Relaxed surfaces of Pb12O17 (P2/m)

Miller indices refer to the conventional cell with roughly a = 8.4 Å, b = 6.7 Å, c = 18.2 Å, beta = 90.5°. A slab's termination, or an adsorbate's site, needn't be the most stable one. Unless it was free, the lattice is the bulk crystal's, which may come from another functional.

A (001) slab (34 O and 24 Pb atoms), relaxed in r2SCAN with the first 39 atoms held:
58
Lattice="6.6823 0 0 0 8.371 0 0 0 34.1239" pbc="T T F"
O 3.341 0.854 11.512
Pb 3.341 3.144 11.64
Pb 0 5.456 11.79
O 1.697 6.998 11.931
O 4.986 6.998 11.931
O 1.603 3.042 12.999
O 5.08 3.042 12.999
Pb 3.341 7.475 13.311
Pb 0 1.316 13.425
O 3.341 5.345 13.846
O 0 5.48 14.063
O 1.978 0 14.754
O 4.705 0 14.754
Pb 1.681 4.185 14.754
Pb 5.001 4.185 14.754
O 0 2.891 15.444
O 3.341 3.026 15.661
Pb 0 7.055 16.082
Pb 3.341 0.896 16.196
O 1.603 5.329 16.508
O 5.08 5.329 16.508
O 1.697 1.373 17.576
O 4.986 1.373 17.576
Pb 0 2.915 17.717
Pb 3.341 5.227 17.867
O 3.341 7.517 17.995
O 0 7.152 18.564
Pb 1.661 0.008 19.246
Pb 5.021 0.008 19.246
O 0 1.232 20.075
O 3.341 0.852 20.377
Pb 0 5.483 20.702
O 1.7 6.929 20.846
O 4.982 6.929 20.846
Pb 3.341 3.155 20.943
Pb 3.341 7.322 22.297
Pb 0 1.261 22.405
O 1.674 2.729 22.361
O 5.008 2.729 22.361
Pb 3.341 0.681 7.38
O 1.71 1.439 8.653
O 4.973 1.439 8.653
O 3.341 7.563 9.042
Pb 0 2.771 9.144
O 0 7.092 9.644
Pb 1.657 8.294 10.239
Pb 5.025 8.294 10.239
O 0 1.331 10.869
O 3.341 4.994 22.801
O 0 5.495 23.166
Pb 1.662 4.101 23.995
Pb 5.021 4.101 23.995
O 0 2.951 24.647
Pb 0 6.999 24.909
O 3.341 3.429 25.251
O 1.679 5.693 25.494
O 5.003 5.693 25.494
Pb 3.341 5.022 26.798

A (100) slab (68 O and 48 Pb atoms), relaxed in r2SCAN with the first 67 atoms held:
116
Lattice="6.6823 0 0 0 18.3498 0 0 0 32.8276" pbc="T T F"
O 0 0.697 11.449
Pb 0 12.408 11.436
O 1.674 7.613 11.627
O 5.008 7.613 11.627
O 1.7 12.261 12.882
O 4.982 12.261 12.882
O 1.697 2.826 12.971
O 4.986 2.826 12.971
Pb 0 17.024 13.019
O 0 5.325 13.119
Pb 0 7.655 13.095
O 0 14.543 13.11
Pb 3.341 10.809 13.271
Pb 3.341 1.444 13.446
O 3.341 5.626 13.5
O 3.341 15.111 13.477
O 1.978 0 14.338
O 4.705 0 14.338
Pb 1.661 4.492 14.341
Pb 5.021 4.492 14.341
Pb 1.661 13.857 14.336
Pb 5.021 13.857 14.336
O 3.341 3.239 15.2
O 3.341 12.724 15.176
Pb 3.341 16.906 15.231
Pb 3.341 7.541 15.405
O 0 3.807 15.567
Pb 0 10.695 15.581
O 0 13.025 15.558
Pb 0 1.326 15.657
O 1.697 15.524 15.705
O 4.986 15.524 15.705
O 1.7 6.089 15.795
O 4.982 6.089 15.795
O 1.674 10.736 17.049
O 5.008 10.736 17.049
Pb 0 5.942 17.24
Pb 0 15.379 17.247
O 0 17.652 17.228
O 0 8.301 17.341
O 1.603 1.747 17.384
O 5.08 1.747 17.384
O 3.341 17.435 17.362
Pb 3.341 3.106 17.49
Pb 3.341 12.153 17.479
O 3.341 7.99 17.694
Pb 1.649 9.165 18.524
Pb 5.033 9.165 18.524
Pb 1.681 18.34 18.524
Pb 5.001 18.34 18.524
O 3.341 10.34 19.354
Pb 3.341 6.177 19.569
Pb 3.341 15.224 19.558
O 3.341 0.895 19.685
O 0 10.029 19.706
O 1.603 16.583 19.663
O 5.08 16.583 19.663
O 0 0.678 19.82
Pb 0 2.951 19.801
Pb 0 12.388 19.807
O 1.674 7.594 19.998
O 5.008 7.594 19.998
O 1.697 2.806 21.342
O 4.986 2.806 21.342
O 1.7 12.241 21.253
O 4.982 12.241 21.253
Pb 0 17.004 21.39
Pb 0 10.039 7.287
Pb 0 1.345 7.544
O 1.653 10.717 8.601
O 5.029 10.717 8.601
O 0 17.835 8.728
O 0 8.449 8.83
O 1.634 1.76 9.002
O 5.048 1.76 9.002
Pb 3.341 12.014 9.18
O 3.341 17.285 9.218
O 3.341 8.009 9.407
Pb 3.341 2.898 9.828
Pb 1.653 9.132 10.116
Pb 5.029 9.132 10.116
Pb 1.664 18.22 10.114
Pb 5.018 18.22 10.114
O 3.341 10.5 10.89
Pb 3.341 6.251 11.117
Pb 3.341 15.279 11.135
O 3.341 1.086 11.222
O 0 10.021 11.287
Pb 0 2.959 11.464
O 1.637 16.636 11.457
O 5.045 16.636 11.457
Pb 0 7.572 21.475
O 0 5.234 21.648
O 0 14.458 21.564
Pb 3.341 10.809 21.678
Pb 3.341 1.452 21.836
O 3.341 15.078 21.823
O 3.341 5.668 22.012
O 1.958 18.283 22.553
O 4.724 18.283 22.553
Pb 1.664 4.31 22.828
Pb 5.018 4.31 22.828
Pb 1.66 13.767 22.779
Pb 5.022 13.767 22.779
Pb 3.341 16.813 23.178
O 3.341 3.122 23.538
O 3.341 12.723 23.546
Pb 3.341 7.238 23.638
O 1.742 15.613 24.039
O 4.94 15.613 24.039
O 0 3.702 24.126
O 0 13.402 24.203
O 1.677 5.943 24.291
O 5.005 5.943 24.291
Pb 0 15.276 25.395
Pb 0 5.328 25.619

A (102) slab (68 O and 48 Pb atoms), relaxed in r2SCAN with the first 34 atoms held:
116
Lattice="6.6823 0 0 0 24.8103 0 0 0 27.02" pbc="T T F"
Pb 0 13.313 11.47
Pb 0 0.709 11.642
Pb 3.341 7.257 11.62
O 3.341 9.956 11.734
O 0 10.436 11.812
O 0 22.815 11.848
Pb 3.341 19.64 11.877
O 3.341 22.148 11.96
O 1.603 15.832 12.441
O 5.08 15.832 12.441
O 1.674 3.789 12.563
O 5.008 3.789 12.563
Pb 3.341 2.454 13.202
Pb 3.341 14.758 13.28
Pb 0 8.732 13.401
Pb 0 17.308 13.431
O 1.978 19.176 13.51
O 4.705 19.176 13.51
Pb 0 4.81 13.619
Pb 0 21.045 13.589
Pb 3.341 23.595 13.74
Pb 3.341 11.088 13.818
O 1.674 9.753 14.457
O 5.008 9.753 14.457
O 1.603 22.521 14.579
O 5.08 22.521 14.579
O 3.341 16.204 15.06
Pb 3.341 18.713 15.143
O 0 3.107 15.208
O 0 15.538 15.173
O 3.341 3.586 15.286
Pb 3.341 6.285 15.4
Pb 0 12.833 15.378
Pb 0 0.23 15.55
Pb 6.087 15.1 7.518
O 4.372 13.706 7.594
Pb 0.003 2.649 7.721
Pb 3.345 5.419 7.792
O 1.667 4.032 8.24
O 5.021 4.029 8.242
Pb 3.243 18.316 8.187
O 4.894 16.812 8.361
O 1.616 16.906 8.392
O 0.001 9.78 8.997
O 3.382 10.67 8.967
Pb 3.339 0.443 9.137
Pb 0.004 7.376 9.098
O 6.676 22.006 9.136
O 3.34 22.86 9.145
Pb 3.416 12.966 9.201
Pb 6.662 19.57 9.312
O 6.55 14.925 9.795
O 0.002 2.501 9.976
O 3.347 5.434 10.062
O 1.591 12.406 10.132
O 1.719 8.03 10.347
Pb 1.677 10.212 10.279
Pb 5.033 10.193 10.327
O 3.286 14.889 10.326
Pb 1.664 3.966 10.431
Pb 5.025 3.966 10.432
O 5.016 8.018 10.415
Pb 1.588 16.305 10.38
Pb 4.949 16.365 10.442
Pb 1.653 22.486 10.438
Pb 5.025 22.493 10.443
O 3.306 17.855 10.509
O 1.68 24.684 10.479
O 4.995 24.688 10.486
O 3.342 2.596 10.576
O 4.938 12.346 10.557
O 1.737 20.29 10.572
O 4.947 20.302 10.599
O 0.006 5.331 10.67
O 6.63 17.69 10.896
O 0.052 20.663 16.124
O 6.677 8.211 16.35
O 3.34 10.946 16.444
O 1.736 18.051 16.421
O 4.945 18.062 16.448
O 1.744 1.196 16.463
O 1.687 13.664 16.534
O 5.002 13.669 16.541
O 3.376 20.497 16.511
O 1.667 5.524 16.605
Pb 1.658 9.577 16.588
Pb 5.018 9.577 16.589
Pb 1.658 15.859 16.577
Pb 5.029 15.867 16.582
Pb 1.734 21.987 16.578
Pb 5.094 22.047 16.64
Pb 1.649 3.35 16.693
Pb 5.006 3.33 16.741
O 4.964 5.512 16.673
O 3.396 23.464 16.694
O 5.091 1.136 16.888
O 3.336 8.109 16.958
O 6.68 11.041 17.044
O 0.132 23.428 17.225
Pb 0.021 18.783 17.708
Pb 3.266 0.577 17.819
Pb 6.678 6.166 17.922
Pb 3.344 13.099 17.883
O 3.342 15.492 17.875
O 0.006 16.346 17.884
O 6.681 3.762 18.023
O 3.3 2.872 18.053
O 5.067 21.447 18.628
O 1.788 21.541 18.659
O 1.661 9.513 18.778
O 5.016 9.511 18.78
Pb 3.439 20.036 18.833
Pb 3.337 8.123 19.228
Pb 6.679 10.893 19.299
O 2.311 24.647 19.426
Pb 0.595 23.252 19.502

A (011) slab (68 O and 48 Pb atoms), relaxed in r2SCAN:
116
Lattice="8.371 0 0 0.0436 19.5286 0 0 0 26.9311" pbc="T T F"
Pb 0.201 17.304 7.226
Pb 5.969 14.153 7.418
O 2.687 2.818 7.461
Pb 6.958 3.374 7.767
Pb 1.471 13.045 7.916
O 3.672 13.395 7.964
O 7.318 18.848 7.954
O 3.005 19.176 8.069
Pb 3.171 4.725 8.277
O 2.404 10.841 8.335
O 7.372 15.557 8.333
Pb 3.704 1.46 8.646
O 7.341 5.341 8.554
Pb 6.531 8.53 8.909
O 6.208 12.651 9.012
O 4.969 3.291 9.053
Pb 4.285 11.7 9.058
O 1.249 17.079 9.144
O 1.462 7.326 9.161
O 7.934 2.075 9.257
Pb 3.486 17.496 9.328
Pb 1.597 9.328 9.622
O 8.034 10.03 9.634
O 4.983 9.895 9.903
O 1.217 13.937 9.899
Pb 7.372 19.496 9.877
O 5.195 0.335 9.958
O 1.693 4.421 9.983
Pb 0.113 5.907 10.174
Pb 8.325 15.794 10.272
O 2.853 1.826 10.608
O 6.921 7.368 10.722
Pb 0.849 2.593 10.884
O 3.255 11.933 10.881
Pb 7.523 12.245 10.934
O 7.148 17.512 10.909
Pb 5.284 4.048 11.244
O 7.568 4.165 11.439
O 3.165 18.336 11.39
O 0.066 0.648 11.531
O 2.482 9.108 11.53
Pb 2.865 14.19 11.479
O 7.174 14.528 11.653
Pb 4.153 0.586 11.886
Pb 4.231 10.382 11.972
O 1.259 15.907 12.061
O 0.761 6.45 12.245
Pb 3.015 7.025 12.428
Pb 5.567 16.787 12.371
O 5.341 2.222 12.461
O 5.866 11.66 12.467
Pb 7.322 8.154 12.778
O 1.329 3.195 12.911
Pb 1.392 18.251 12.903
O 4.959 8.617 12.957
O 1.607 13.309 13.105
O 5.54 18.916 13.233
Pb 8.361 4.774 13.451
Pb 0.053 14.755 13.48
O 2.875 0.613 13.698
O 6.807 6.219 13.826
Pb 7.022 1.277 14.028
O 3.456 10.911 13.974
O 7.085 16.334 14.02
Pb 1.092 11.374 14.153
O 2.548 7.869 14.464
Pb 5.399 12.503 14.503
O 3.074 17.306 14.47
Pb 2.847 2.742 14.56
O 7.653 13.079 14.686
O 7.156 3.621 14.87
Pb 4.184 9.147 14.959
Pb 4.261 18.942 15.045
O 1.241 5.001 15.278
O 5.933 10.421 15.401
O 8.348 18.881 15.4
O 5.249 1.192 15.541
Pb 5.55 5.338 15.452
O 0.847 15.363 15.492
Pb 3.131 15.481 15.687
O 1.266 2.016 16.022
Pb 0.892 7.283 15.997
O 5.159 7.596 16.05
Pb 7.566 16.936 16.047
O 1.493 12.161 16.209
O 5.561 17.702 16.323
Pb 0.09 3.735 16.659
Pb 8.301 13.622 16.757
O 6.721 15.107 16.948
O 7.198 5.592 17.032
O 3.432 9.634 17.028
O 3.22 19.193 16.973
Pb 1.043 0.032 17.054
O 0.38 9.498 17.297
Pb 6.817 10.201 17.309
Pb 4.929 2.033 17.603
O 0.48 17.454 17.674
O 7.166 2.449 17.787
O 6.953 12.203 17.77
O 2.207 6.878 17.919
Pb 4.129 7.829 17.873
O 3.446 16.238 17.878
Pb 1.883 10.998 18.022
Pb 4.71 18.069 18.285
O 1.074 14.188 18.377
O 1.043 3.971 18.598
O 6.01 8.688 18.596
Pb 5.244 14.803 18.654
O 5.41 0.352 18.862
O 1.096 0.681 18.977
O 4.742 6.134 18.968
Pb 6.943 6.484 19.015
Pb 1.457 16.154 19.164
Pb 2.445 5.376 19.513
O 5.727 16.711 19.47
Pb 8.214 2.224 19.705

A (11-1) slab (102 O and 72 Pb atoms), relaxed in r2SCAN with the first 66 atoms held:
174
Lattice="10.7111 0 0 -4.1348 19.0859 0 0 0 29.4486" pbc="T T F"
O 0.963 5.328 11.489
Pb 6.169 3.172 11.982
Pb 7.807 7.791 12.02
Pb 9.681 4.678 12.231
Pb -3.105 14.408 12.197
Pb -1.23 11.295 12.408
Pb 0.407 15.914 12.446
O 5.613 13.758 12.938
O 1.088 8.142 13.017
Pb 2.279 3.349 13.147
O 4.211 8.913 13.16
O 2.127 18.412 13.159
O 7.959 3.688 13.321
O -0.758 17.577 13.316
O 6.476 6.681 13.417
O 4.444 16.501 13.441
Pb -3.106 18.034 13.369
Pb 4.32 0.357 13.461
O 0.015 3.314 13.536
Pb 2.259 9.898 13.453
O -1.947 13.111 13.477
Pb 5.591 11.513 13.562
O 9.477 0.425 13.7
O 5.165 2.257 13.724
O 9.292 6.271 13.688
O 2.259 1.16 13.758
Pb 4.285 6.66 13.866
O 0.557 11.25 13.905
O 3.399 11.664 13.927
O -3.182 15.632 13.993
Pb 2.026 13.312 14.534
Pb 3.792 18.264 14.584
Pb 5.534 15.122 14.693
Pb 7.585 5.4 14.756
Pb 9.327 2.258 14.865
Pb 0.381 7.21 14.914
O 5.589 4.89 15.456
O -0.991 8.858 15.521
O 1.85 9.272 15.544
Pb -1.878 13.862 15.582
O 4.283 0.276 15.691
O 7.776 1.011 15.749
O -2.758 18.266 15.725
O 3.826 14.251 15.76
Pb 7.528 9.009 15.887
O 2.392 17.208 15.913
Pb 2.222 1.08 15.987
O 8.674 4.021 16.008
O 4.355 7.412 15.972
Pb 0.148 10.625 15.996
O 6.643 13.842 16.032
Pb 5.514 2.488 16.08
O 3.165 2.946 16.132
O 5.159 16.834 16.128
O 0.281 2.11 16.29
O -1.803 11.61 16.289
Pb 0.129 17.173 16.301
O 1.319 12.381 16.432
O 7.505 6.764 16.51
Pb 2 4.608 17.003
Pb 3.638 9.227 17.041
Pb 3.437 15.845 17.218
Pb 5.512 6.114 17.252
Pb 5.312 12.732 17.429
Pb 6.949 17.351 17.467
O 1.444 15.194 17.959
Pb 3.422 3.038 7.22
Pb 6.277 15.379 7.239
O 8.129 8.452 7.506
Pb 2.562 6.905 7.932
O -1.966 12.087 7.997
O 5.172 6.705 8.13
O 6.727 17.373 8.076
O 1.732 2.291 8.393
Pb -1.557 10.109 8.418
O 4.362 15.954 8.368
Pb 0.976 16.505 8.416
Pb 7.036 1.822 8.563
O 3.091 4.821 8.634
O 0.46 5.675 8.634
Pb 6.314 8.414 8.578
O -2.705 15.018 8.605
O 9.21 0.892 8.727
O 4.505 1.842 8.68
Pb 4.694 17.961 8.656
O 2.557 18.728 8.726
Pb 9.003 5.232 8.818
O 0.41 9.746 8.791
O 0.467 14.357 8.752
O 4.709 9.754 8.885
O -0.85 17.838 8.997
Pb -1.275 13.582 9.441
Pb 6.161 11.851 9.531
Pb 1.639 11.509 9.553
Pb 1.284 3.996 9.716
O 7.488 9.978 9.727
Pb -2.606 16.868 9.744
Pb 2.949 0.863 9.787
Pb 4.734 5.755 10.107
O 9.824 3.587 10.225
O 3.04 7.373 10.171
O -2.85 18.852 10.624
O 5.904 7.768 10.672
O -0.086 12.186 10.724
O 1.531 16.723 10.66
O 7.872 12.825 10.79
O 4.41 17.953 10.828
O 7.28 1.563 10.856
O 8.539 5.972 10.887
Pb 0.812 7.626 10.859
Pb 9.847 1.114 10.981
O 2.25 2.63 11.045
Pb 4.243 9.22 10.953
Pb 2.312 18.65 10.97
O -1.404 15.4 11.117
O 6.584 15.969 11.079
O 2.269 10.033 11.237
O 4.541 0.616 11.3
Pb 4.351 15.658 11.274
O 5.279 11.045 11.419
O 7.84 9.477 18.03
O 2.001 0.821 18.148
Pb 8.767 4.864 18.175
O 0.139 10.489 18.212
O 3.811 5.122 18.332
O 6.535 4.554 18.369
O 0.158 17.893 18.403
Pb 7.406 0.322 18.468
Pb 0.095 1.872 18.478
Pb -1.836 11.302 18.496
O 8.708 2.569 18.62
Pb 1.596 12.897 18.589
O 4.58 14.55 18.561
O 5.839 18.959 18.593
O 5.247 7.697 18.659
O 2.493 8.337 18.724
O 5.257 1.67 18.824
O 0.877 3.799 18.789
O 7.214 12.754 18.776
O 3.294 16.935 19.224
O -0.632 13.149 19.278
Pb -2.327 14.767 19.341
Pb 3.594 0.574 19.662
Pb 5.013 3.655 19.705
O 5.631 10.545 19.721
Pb 1.123 16.526 19.733
Pb 6.957 8.672 19.917
Pb 0.769 9.014 19.895
Pb 3.683 6.94 20.008
O 3.257 2.685 20.451
O -2.301 10.768 20.564
Pb 4.116 15.29 20.631
O 8.043 0.545 20.721
O -0.15 1.794 20.723
O 1.941 6.166 20.696
O 1.998 10.776 20.657
Pb 8.424 2.562 20.793
O 5.112 5.504 20.844
O 1.947 14.848 20.815
O -0.684 15.701 20.815
O -2.098 18.681 20.768
Pb 6.804 12.109 20.871
Pb 6.083 18.701 20.886
Pb 1.431 4.018 21.032
Pb 3.964 10.413 21.031
O 8.756 4.568 21.081
O 0.675 18.231 21.056
O -2.764 13.817 21.319
O 6.391 3.149 21.373
O 4.374 8.436 21.452
Pb -0.154 13.617 21.516
O 4.989 12.07 21.942
Pb 6.842 5.144 22.21
Pb -1.015 17.484 22.228

A (111) slab (102 O and 72 Pb atoms), relaxed in r2SCAN with the first 88 atoms held:
174
Lattice="10.7111 0 0 4.2029 19.0711 0 0 0 30.4397" pbc="T T F"
Pb 6.391 0.353 11.459
Pb 8.486 9.887 11.467
Pb 11.975 8.148 11.62
Pb 10.364 12.941 11.64
O 2.75 5.978 12.238
O 10.645 6.469 12.223
O 6.535 10.57 12.235
O 4.45 1.07 12.259
Pb 9.683 1.502 12.279
O 5.156 15.198 12.401
O 12.782 16.228 12.39
O 7.334 1.864 12.565
Pb 8.454 6.215 12.594
Pb 1.042 4.675 12.687
O 5.257 7.922 12.652
Pb 13.872 14.396 12.728
O 9.657 11.149 12.763
Pb 6.46 12.857 12.82
O 7.58 17.207 12.85
O 2.132 2.844 13.025
O 9.758 3.873 13.013
Pb 5.231 17.569 13.135
O 8.379 8.501 13.18
O 4.269 12.602 13.192
O 12.164 13.093 13.177
O 10.464 18.001 13.156
Pb 4.55 6.13 13.775
Pb 2.939 10.923 13.795
Pb 6.428 9.184 13.948
Pb 8.523 18.718 13.956
Pb 6.169 2.819 14.181
O 13.68 18.65 14.194
Pb 12.129 17.124 14.289
O 2.259 0.173 14.631
O 8.524 5.745 14.78
O 13.497 15.096 14.849
O 11.674 4.911 14.897
Pb 9.76 10.501 14.891
O 10.73 15.527 14.863
O 4.726 10.097 15.044
O 5.165 1.124 15.179
Pb 9.681 3.968 15.185
O 3.177 7.212 15.159
Pb 8.467 15.292 15.175
Pb 2.279 2.356 15.265
O 7.568 10.436 15.281
Pb 11.775 13.681 15.255
O 5.58 16.525 15.261
O 6.019 7.552 15.396
Pb 11.697 7.148 15.549
O 9.782 12.737 15.543
O 10.726 2.121 15.577
O 7.959 2.552 15.59
O 12.932 11.903 15.66
O 8.486 17.475 15.809
Pb 9.327 0.524 16.151
O 11.979 18.069 16.245
Pb 4.576 14.83 16.259
Pb 4.317 8.464 16.492
Pb 6.425 18.002 16.484
Pb 7.807 6.725 16.645
Pb 6.195 11.518 16.665
O 6.476 5.046 17.248
Pb 5.514 0.08 17.304
O 9.292 4.555 17.263
O 2.366 9.147 17.26
O 4.484 18.719 17.284
O 11.698 13.775 17.426
O 8.613 14.805 17.415
O 3.165 0.441 17.59
Pb 4.285 4.792 17.619
Pb 7.585 3.252 17.712
O 11.799 6.499 17.677
O 5.488 9.727 17.788
Pb 13.002 11.434 17.845
Pb 9.703 12.974 17.753
O 14.122 15.785 17.875
O 8.674 1.421 18.05
O 5.589 2.45 18.038
O 4.211 7.079 18.205
O 10.811 11.18 18.217
O 7.995 11.671 18.202
Pb 11.774 16.146 18.16
O 6.295 16.578 18.181
Pb 11.092 4.708 18.8
Pb 9.481 9.501 18.82
Pb 2.259 7.762 18.973
Pb 4.354 17.295 18.981
Pb 10.173 14.416 6.825
O 6.409 17.704 7.52
O 9.726 9.696 7.611
O 9.347 16.382 7.64
O 8.236 13.878 7.683
Pb 7.31 15.864 7.921
O 11.855 18.568 7.939
Pb 9.53 18.749 8.097
O 11.272 12.924 8.19
O 5.628 14.535 8.24
O 10.686 0.98 8.566
Pb 11.044 3.216 8.59
Pb 6.835 12.398 8.68
Pb 9.251 7.849 8.756
Pb 8.509 1.029 8.922
Pb 10.468 11.023 8.94
Pb 13.354 12.586 9.125
O 3.011 1.058 9.208
Pb 5.66 18.63 9.297
O 9.018 2.979 9.462
O 6.431 1.647 9.648
O 1.934 7.041 9.735
O 4.229 17.035 9.89
O 5.166 6.131 9.969
O 7.023 16.416 10.009
O 7.535 8.513 10.101
O 8.758 11.619 10.061
Pb 12.684 16.764 10.069
Pb 3.173 5.452 10.21
O 9.756 17.944 10.233
O 10.245 9.065 10.337
Pb 5.208 15.133 10.252
Pb 6.46 3.789 10.408
Pb 5.285 8.33 10.415
O 1.434 3.843 10.519
O 11.869 11.568 10.461
O 13.816 14.293 10.488
O 4.209 3.598 10.613
O 6.326 13.315 10.643
O 12.694 18.985 10.823
Pb 2.817 1.972 11.122
O 1.295 0.418 11.298
Pb 8.828 16.229 11.326
Pb 1.917 1.419 19.114
O 9.45 17.23 19.142
Pb 7.928 15.676 19.317
O 12.965 17.734 19.617
O 4.419 4.334 19.796
O 6.536 14.05 19.827
O 9.311 13.806 19.921
O 7.64 3.355 19.951
O 9.587 6.08 19.979
Pb 5.46 9.318 20.024
Pb 4.285 13.859 20.032
O 11.211 8.584 20.102
Pb 5.537 2.516 20.188
Pb 7.572 12.196 20.23
O 5.192 18.776 20.207
O 3.21 9.136 20.339
Pb 8.772 0.885 20.371
O 3.722 1.232 20.431
O 1.987 6.029 20.379
O 6.516 0.613 20.55
O 5.579 11.517 20.471
O 8.811 10.607 20.705
O 4.314 16.001 20.792
O 12.438 14.669 20.977
Pb 9.288 18.089 21.143
O 7.734 16.59 21.232
Pb 8.102 5.063 21.315
Pb 10.988 6.626 21.5
Pb 12.947 16.619 21.518
Pb 12.205 9.8 21.684
Pb 3.91 5.25 21.759
Pb 10.412 14.432 21.85
O 10.77 16.669 21.874
O 5.117 3.113 22.2
O 10.185 4.725 22.25
Pb 5.418 17.97 22.343
Pb 3.435 1.785 22.518
O 13.804 18.152 22.501
O 1.398 1.266 22.8
O 2.509 3.771 22.757
O 11.731 7.952 22.829
O 8.539 19.016 22.92
Pb 11.283 3.232 23.615

A (10-2) slab (68 O and 48 Pb atoms), relaxed in r2SCAN with the first 39 atoms held:
116
Lattice="6.6823 0 0 0 24.8691 0 0 0 27.6343" pbc="T T F"
Pb 0 0.847 11.414
Pb 3.341 6.872 11.506
Pb 0 13.477 11.488
Pb 3.341 19.394 11.601
O 0 3.802 11.723
O 3.341 4.269 11.672
O 0 16.03 11.689
O 3.341 16.281 11.736
O 1.7 22.741 12.355
O 4.982 22.741 12.355
O 1.697 10.559 12.464
O 4.986 10.559 12.464
Pb 3.341 11.9 13.044
Pb 3.341 24.077 13.045
Pb 0 17.723 13.205
Pb 0 21.659 13.325
Pb 0 5.479 13.387
O 1.978 13.569 13.356
O 4.705 13.569 13.356
Pb 0 9.414 13.507
Pb 3.341 3.061 13.667
Pb 3.341 15.238 13.668
O 1.697 16.579 14.248
O 4.986 16.579 14.248
O 1.7 4.397 14.357
O 4.982 4.397 14.357
O 3.341 10.856 14.976
O 0 11.108 15.023
O 3.341 22.869 15.04
O 0 23.336 14.989
Pb 3.341 7.744 15.111
Pb 0 13.661 15.224
Pb 3.341 20.265 15.206
Pb 0 1.422 15.299
O 0 18.327 16.039
O 0 5.931 16.061
O 1.603 8.677 16.104
O 5.08 8.677 16.104
O 3.341 15.384 16.174
Pb 0 11.433 7.554
Pb 3.341 8.675 7.758
O 1.689 10.097 8.147
O 4.993 10.097 8.147
Pb 3.341 13.636 8.808
Pb 3.341 1.277 8.856
O 3.341 3.599 8.913
O 0 4.386 8.899
O 3.341 16.083 8.853
O 0 16.791 8.914
Pb 0 6.77 9.003
Pb 0 19.061 9.056
O 0 11.625 9.773
O 0 23.898 9.808
O 3.341 8.79 10.027
O 3.341 21.149 9.995
O 1.623 14.197 10.063
O 5.06 14.197 10.063
O 3.341 23.923 10.093
Pb 1.652 3.953 10.232
Pb 5.03 3.953 10.232
Pb 1.683 16.303 10.203
Pb 5 16.303 10.203
Pb 1.673 22.555 10.246
Pb 5.01 22.555 10.246
O 1.668 1.768 10.294
O 5.015 1.768 10.294
O 1.688 6.137 10.277
O 4.994 6.137 10.277
Pb 1.663 10.262 10.336
Pb 5.019 10.262 10.336
O 0 21.189 10.433
O 3.341 11.674 10.493
O 1.641 18.466 10.525
O 5.042 18.466 10.525
O 0 8.905 10.674
Pb 1.653 16.898 16.35
Pb 5.03 16.898 16.35
O 1.659 0.496 16.406
O 5.023 0.496 16.406
O 3.341 3.236 16.399
Pb 1.679 10.757 16.449
Pb 5.003 10.757 16.449
Pb 1.666 4.604 16.474
Pb 5.017 4.604 16.474
O 1.701 20.998 16.455
O 4.981 20.998 16.455
Pb 1.657 23.184 16.49
Pb 5.025 23.184 16.49
O 3.341 6.106 16.714
O 1.627 12.841 16.721
O 5.055 12.841 16.721
O 3.341 18.332 16.657
O 0 15.534 16.942
O 0 3.185 17.072
Pb 0 20.36 17.712
Pb 3.341 1.071 17.768
Pb 0 7.929 17.823
Pb 3.341 13.647 17.826
O 0 22.759 17.815
O 3.341 23.582 17.796
O 0 10.341 17.873
O 3.341 10.75 17.903
O 1.706 17.047 18.532
O 4.976 17.047 18.532
O 1.721 4.873 18.655
O 4.961 4.873 18.655
Pb 3.341 6.39 18.912
Pb 3.341 18.485 18.928
Pb 0 15.743 19.169
Pb 0 3.622 19.326
O 1.967 7.888 19.349
O 4.715 7.888 19.349
Pb 3.341 9.632 19.833
Pb 0 11.579 19.845
O 1.695 10.536 20.648
O 4.987 10.536 20.648
